Relaxed structures from a DFT study of Y on Co's site in Co (P63/mmc)

They can include metastable forms and reference structures, such as a clean host or a free molecule. Learned potentials proposed many of the starting structures, and made any amorphous part.

A periodic cell (Co95Y, net moment 158.8 μB), relaxed in RPBE:
96
Lattice="10.0649 0 0 -5.0325 8.7165 0 0 0 12.2159" pbc="T T T"
Co 2.651 1.439 1.013
Co 5.036 1.448 1.013
Co 7.42 1.439 1.013
Y 0.001 1.455 1.014
Co 3.793 3.642 1.013
Co 6.28 3.642 1.013
Co -1.307 3.756 1.013
Co 1.314 3.755 1.012
Co -2.507 5.816 1.013
Co 0.004 5.836 1.013
Co 2.515 5.815 1.013
Co 5.036 5.796 1.013
Co -3.692 7.886 1.013
Co 3.699 7.885 1.013
Co -1.234 7.98 1.013
Co 1.241 7.979 1.013
Co 2.491 2.89 3.02
Co 7.581 2.89 3.021
Co 5.036 7.298 3.02
Co 3.794 0.721 3.065
Co 6.278 0.721 3.065
Co 5.036 2.905 3.05
Co -1.257 5.103 3.065
Co 1.265 5.103 3.065
Co 3.777 5.087 3.05
Co 6.296 5.086 3.05
Co -2.499 7.254 3.065
Co 0.003 7.265 3.066
Co 2.506 7.254 3.065
Co 1.332 0.688 3.194
Co 8.741 0.687 3.195
Co 0.004 2.987 3.194
Co 0.004 1.454 5.105
Co 2.539 1.466 5.115
Co 5.036 1.46 5.097
Co 7.533 1.466 5.116
Co -1.274 3.643 5.115
Co 1.281 3.644 5.115
Co 3.781 3.635 5.075
Co 6.291 3.635 5.075
Co -2.518 5.809 5.097
Co 0.003 5.811 5.098
Co 2.525 5.809 5.097
Co 5.036 5.808 5.075
Co -3.772 7.969 5.115
Co -1.256 7.992 5.098
Co 1.262 7.992 5.098
Co 3.778 7.969 5.115
Co 1.27 0.723 7.121
Co 3.786 0.72 7.12
Co 6.286 0.72 7.12
Co 8.802 0.723 7.121
Co 0.004 2.917 7.121
Co 2.528 2.911 7.121
Co 5.036 2.91 7.12
Co 7.545 2.911 7.121
Co -1.253 5.097 7.121
Co 1.26 5.097 7.12
Co 3.781 5.084 7.12
Co 6.291 5.084 7.121
Co -2.502 7.261 7.121
Co 0.003 7.265 7.12
Co 2.509 7.261 7.12
Co 5.036 7.256 7.121
Co 0.004 1.454 9.137
Co 2.539 1.466 9.127
Co 5.036 1.46 9.145
Co 7.533 1.466 9.127
Co -1.274 3.644 9.127
Co 1.282 3.644 9.127
Co -2.518 5.809 9.144
Co 0.004 5.811 9.144
Co 2.525 5.809 9.144
Co -3.772 7.97 9.127
Co -1.256 7.992 9.144
Co 1.262 7.992 9.144
Co 3.779 7.969 9.127
Co 3.782 3.635 9.167
Co 6.291 3.635 9.167
Co 5.036 5.808 9.167
Co 1.331 0.688 11.048
Co 8.742 0.688 11.048
Co 0.004 2.987 11.048
Co 3.795 0.722 11.176
Co 6.278 0.721 11.176
Co 2.492 2.891 11.221
Co 5.037 2.905 11.191
Co 7.582 2.89 11.221
Co -1.257 5.104 11.176
Co 1.265 5.104 11.175
Co 3.777 5.087 11.191
Co 6.296 5.087 11.191
Co -2.499 7.254 11.176
Co 0.004 7.265 11.174
Co 2.506 7.254 11.175
Co 5.036 7.298 11.221

A periodic cell (Co95Y, net moment 153.9 μB), relaxed in RPBE:
96
Lattice="10.0649 0 0 -5.0325 8.7165 0 0 0 12.2159" pbc="T T T"
Co 2.647 1.439 1.018
Co 5.032 1.445 1.018
Co 7.418 1.439 1.018
Y 0 1.453 1.018
Co 3.787 3.639 1.018
Co 6.278 3.639 1.018
Co -1.312 3.752 1.018
Co 1.312 3.752 1.018
Co -2.51 5.815 1.018
Co 0 5.833 1.018
Co 2.51 5.815 1.018
Co 5.032 5.796 1.018
Co -3.697 7.883 1.018
Co 3.697 7.883 1.018
Co -1.239 7.979 1.018
Co 1.239 7.979 1.018
Co 2.487 2.889 3.028
Co 7.578 2.889 3.028
Co 5.032 7.298 3.028
Co 3.79 0.721 3.07
Co 6.275 0.721 3.07
Co 5.032 2.904 3.056
Co -1.261 5.1 3.07
Co 1.261 5.1 3.07
Co 3.773 5.086 3.056
Co 6.292 5.086 3.056
Co -2.504 7.253 3.07
Co 0 7.264 3.071
Co 2.504 7.253 3.07
Co 1.327 0.686 3.2
Co 8.738 0.686 3.2
Co 0 2.985 3.2
Co 0 1.453 5.109
Co 2.536 1.464 5.121
Co 5.032 1.458 5.101
Co 7.529 1.464 5.121
Co -1.278 3.643 5.121
Co 1.278 3.643 5.121
Co 3.778 3.634 5.08
Co 6.287 3.634 5.08
Co -2.521 5.808 5.101
Co 0 5.81 5.103
Co 2.521 5.808 5.101
Co 5.032 5.807 5.08
Co -3.775 7.968 5.121
Co -1.259 7.991 5.103
Co 1.259 7.991 5.103
Co 3.775 7.968 5.121
Co 1.266 0.722 7.126
Co 3.782 0.719 7.126
Co 6.283 0.719 7.126
Co 8.799 0.722 7.126
Co 0 2.914 7.126
Co 2.523 2.909 7.126
Co 5.032 2.909 7.126
Co 7.542 2.909 7.126
Co -1.255 5.095 7.126
Co 1.255 5.095 7.126
Co 3.777 5.083 7.126
Co 6.288 5.083 7.126
Co -2.506 7.261 7.126
Co 0 7.264 7.126
Co 2.506 7.261 7.126
Co 5.032 7.256 7.126
Co 0 1.453 9.143
Co 2.536 1.464 9.131
Co 7.529 1.464 9.131
Co -1.278 3.643 9.131
Co 1.278 3.643 9.131
Co 0 5.81 9.149
Co -3.775 7.968 9.131
Co -1.259 7.991 9.149
Co 1.259 7.991 9.149
Co 3.775 7.968 9.131
Co 5.032 1.458 9.151
Co 3.778 3.634 9.172
Co 6.287 3.634 9.172
Co -2.521 5.808 9.151
Co 2.521 5.808 9.151
Co 5.032 5.807 9.172
Co 1.327 0.686 11.052
Co 8.738 0.686 11.052
Co 0 2.985 11.052
Co 3.79 0.721 11.182
Co 6.275 0.721 11.182
Co 2.487 2.889 11.224
Co 5.032 2.904 11.196
Co 7.578 2.889 11.224
Co -1.261 5.1 11.182
Co 1.261 5.1 11.182
Co 3.773 5.086 11.196
Co 6.292 5.086 11.196
Co -2.504 7.253 11.182
Co 0 7.264 11.181
Co 2.504 7.253 11.182
Co 5.032 7.298 11.224

A periodic cell (Co95Y, net moment 147 μB), relaxed in PBEsol:
96
Lattice="9.825 0 0 -4.9125 8.5087 0 0 0 11.9028" pbc="T T T"
Y 0 1.418 0.992
Co 2.574 1.408 0.992
Co 4.912 1.41 0.992
Co 7.251 1.408 0.992
Co 3.695 3.551 0.992
Co 6.13 3.551 0.992
Co -1.278 3.653 0.992
Co 1.278 3.653 0.992
Co -2.45 5.676 0.992
Co 0 5.689 0.992
Co 2.45 5.676 0.992
Co 4.912 5.66 0.992
Co -3.616 7.703 0.992
Co 3.616 7.703 0.992
Co -1.214 7.791 0.992
Co 1.214 7.791 0.992
Co 3.698 0.705 2.992
Co 6.127 0.705 2.992
Co 2.432 2.822 2.956
Co 4.912 2.834 2.978
Co 7.393 2.822 2.956
Co -1.232 4.977 2.992
Co 1.232 4.977 2.992
Co 3.683 4.964 2.978
Co 6.142 4.964 2.978
Co -2.446 7.081 2.992
Co 0 7.091 2.988
Co 2.446 7.081 2.992
Co 4.912 7.118 2.956
Co 1.292 0.672 3.105
Co 8.533 0.672 3.105
Co 0 2.91 3.105
Co 0 1.418 4.974
Co 2.474 1.427 4.988
Co 4.912 1.423 4.969
Co 7.351 1.427 4.988
Co 3.687 3.547 4.952
Co 6.138 3.547 4.952
Co -1.245 3.556 4.988
Co 1.245 3.556 4.988
Co -2.461 5.67 4.969
Co 0 5.672 4.97
Co 2.461 5.67 4.969
Co 4.912 5.67 4.952
Co -3.684 7.78 4.988
Co -1.228 7.8 4.97
Co 1.228 7.8 4.97
Co 3.684 7.78 4.988
Co 1.234 0.706 6.943
Co 3.691 0.703 6.943
Co 6.134 0.703 6.943
Co 8.591 0.706 6.943
Co 0 2.843 6.943
Co 2.462 2.84 6.943
Co 4.912 2.84 6.943
Co 7.363 2.84 6.943
Co -1.226 4.972 6.943
Co 1.226 4.972 6.943
Co 3.688 4.962 6.943
Co 6.137 4.962 6.943
Co -2.448 7.088 6.943
Co 0 7.091 6.943
Co 2.448 7.088 6.943
Co 4.912 7.084 6.943
Co 0 1.418 8.912
Co 2.474 1.427 8.899
Co 4.912 1.423 8.917
Co 7.351 1.427 8.899
Co 3.687 3.547 8.935
Co 6.138 3.547 8.935
Co -1.245 3.556 8.899
Co 1.245 3.556 8.899
Co -2.461 5.67 8.917
Co 0 5.672 8.917
Co 2.461 5.67 8.917
Co 4.912 5.67 8.935
Co -3.684 7.78 8.899
Co -1.228 7.8 8.917
Co 1.228 7.8 8.917
Co 3.684 7.78 8.899
Co 1.292 0.672 10.781
Co 8.533 0.672 10.781
Co 0 2.91 10.781
Co 3.698 0.705 10.895
Co 6.127 0.705 10.895
Co 2.432 2.822 10.93
Co 4.912 2.834 10.909
Co 7.393 2.822 10.93
Co -1.232 4.977 10.895
Co 1.232 4.977 10.895
Co 3.683 4.964 10.909
Co 6.142 4.964 10.909
Co -2.446 7.081 10.895
Co 0 7.091 10.899
Co 2.446 7.081 10.895
Co 4.912 7.118 10.93
